Relaxed structures from a DFT study of gaseous AlF(OH)2; name: fluorodihydroxoaluminium

They can include metastable forms and fragments. An ion may have rearranged or come apart. Learned potentials proposed many of the starting structures.

The neutral form of AlF(OH)2 (1 Al, 1 F, 2 H and 2 O atoms, singlet), relaxed in ωB97X-D3(BJ):
6
pbc="F F F"
Al -0.005 -0.338 0.188
F 0.269 -1.913 0.593
O 0.674 0.325 -1.207
H 1.22 -0.165 -1.82
O -0.982 0.584 1.205
H -1.176 1.506 1.042

The cation of AlF(OH)2 (1 Al, 1 F, 2 H and 2 O atoms, charge +1, doublet), relaxed in ωB97X-D3(BJ):
6
pbc="F F F"
Al 0.235 -0.676 0.368
F 0.69 -2.027 1.103
O 0.647 0.219 -1.043
H 1.079 1.077 -1.182
O -0.914 0.584 0.606
H -1.736 0.822 0.148

The anion of AlF(OH)2 (1 Al, 1 F, 2 H and 2 O atoms, charge -1, doublet), relaxed in ωB97X-D3(BJ):
6
pbc="F F F"
Al 0.288 -0.325 0.365
F 0.023 -1.998 0.567
O 0.444 0.182 -1.32
H 1.346 0.143 -1.644
O -1.038 0.535 1.137
H -1.063 1.463 0.894
